Relaxed structures: Na2IrF6

Hydrostatic pressure was applied to Na2IrF6. The atoms and the lattice relaxed at each pressure.

Na2IrF6 (P-31m), spin-polarized, relaxed in r2SCAN:
{"group": "P-31m", "cell": {"a": 5.444, "c": 4.626}, "sites": [["F", "6k", 0, 0.2954, 0.2622], ["Ir", "1b", 0, 0, 0.5], ["Na", "2c", "1/3", "2/3", 0]]}

Na2IrF6 (P-31m), spin-polarized, relaxed in PBEsol:
{"group": "P-31m", "cell": {"a": 5.494, "c": 4.623}, "sites": [["F", "6k", 0, 0.2928, 0.2634], ["Ir", "1b", 0, 0, 0.5], ["Na", "2c", "1/3", "2/3", 0]]}

Na2IrF6 (P-31m), spin-polarized, relaxed in HISS:
{"group": "P-31m", "cell": {"a": 5.454, "c": 4.684}, "sites": [["F", "6k", 0, 0.2902, 0.2642], ["Ir", "1b", 0, 0, 0.5], ["Na", "2c", "1/3", "2/3", 0]]}

Na2IrF6 (P-31m), at 2.5 GPa, spin-polarized, relaxed in r2SCAN:
{"group": "P-31m", "cell": {"a": 5.36, "c": 4.565}, "sites": [["F", "6k", 0, 0.3002, 0.2619], ["Ir", "1b", 0, 0, 0.5], ["Na", "2c", "1/3", "2/3", 0]]}

Na2IrF6 (P-31m), at 2.5 GPa, spin-polarized, relaxed in PBEsol:
{"group": "P-31m", "cell": {"a": 5.408, "c": 4.534}, "sites": [["F", "6k", 0, 0.2984, 0.2631], ["Ir", "1b", 0, 0, 0.5], ["Na", "2c", "1/3", "2/3", 0]]}

Na2IrF6 (P-31m), at 2.5 GPa, spin-polarized, relaxed in HSE06:
{"group": "P-31m", "cell": {"a": 5.383, "c": 4.624}, "sites": [["F", "6k", 0, 0.2957, 0.2632], ["Ir", "1b", 0, 0, 0.5], ["Na", "2c", "1/3", "2/3", 0]]}

Na2IrF6 (P-31m), at 2.5 GPa, spin-polarized, relaxed in HISS:
{"group": "P-31m", "cell": {"a": 5.359, "c": 4.622}, "sites": [["F", "6k", 0, 0.2953, 0.2631], ["Ir", "1b", 0, 0, 0.5], ["Na", "2c", "1/3", "2/3", 0]]}

Na2IrF6 (P-31m), at 5 GPa, spin-polarized, relaxed in r2SCAN:
{"group": "P-31m", "cell": {"a": 5.297, "c": 4.508}, "sites": [["F", "6k", 0, 0.3042, 0.2619], ["Ir", "1b", 0, 0, 0.5], ["Na", "2c", "1/3", "2/3", 0]]}

Na2IrF6 (P-31m), at 5 GPa, spin-polarized, relaxed in PBEsol:
{"group": "P-31m", "cell": {"a": 5.348, "c": 4.452}, "sites": [["F", "6k", 0, 0.303, 0.2633], ["Ir", "1b", 0, 0, 0.5], ["Na", "2c", "1/3", "2/3", 0]]}

Na2IrF6 (P-31m), at 5 GPa, spin-polarized, relaxed in HSE06:
{"group": "P-31m", "cell": {"a": 5.31, "c": 4.57}, "sites": [["F", "6k", 0, 0.2999, 0.2628], ["Ir", "1b", 0, 0, 0.5], ["Na", "2c", "1/3", "2/3", 0]]}

Na2IrF6 (P-31m), at 5 GPa, spin-polarized, relaxed in HISS:
{"group": "P-31m", "cell": {"a": 5.286, "c": 4.573}, "sites": [["F", "6k", 0, 0.2994, 0.2627], ["Ir", "1b", 0, 0, 0.5], ["Na", "2c", "1/3", "2/3", 0]]}

Na2IrF6 (P-31m), at 7.5 GPa, spin-polarized, relaxed in r2SCAN (doubtful: the run may have ended in a false, metastable or unconverged electronic or spin state):
{"group": "P-31m", "cell": {"a": 5.285, "c": 4.363}, "sites": [["F", "6k", 0, 0.3093, 0.2649], ["Ir", "1b", 0, 0, 0.5], ["Na", "2c", "1/3", "2/3", 0]]}

Na2IrF6 (P-31m), at 7.5 GPa, spin-polarized, relaxed in PBEsol:
{"group": "P-31m", "cell": {"a": 5.307, "c": 4.368}, "sites": [["F", "6k", 0, 0.3067, 0.2638], ["Ir", "1b", 0, 0, 0.5], ["Na", "2c", "1/3", "2/3", 0]]}

Na2IrF6 (P-31m), at 7.5 GPa, spin-polarized, relaxed in HSE06:
{"group": "P-31m", "cell": {"a": 5.252, "c": 4.521}, "sites": [["F", "6k", 0, 0.3034, 0.2627], ["Ir", "1b", 0, 0, 0.5], ["Na", "2c", "1/3", "2/3", 0]]}

Na2IrF6 (P-31m), at 7.5 GPa, spin-polarized, relaxed in HISS:
{"group": "P-31m", "cell": {"a": 5.228, "c": 4.529}, "sites": [["F", "6k", 0, 0.3029, 0.2626], ["Ir", "1b", 0, 0, 0.5], ["Na", "2c", "1/3", "2/3", 0]]}
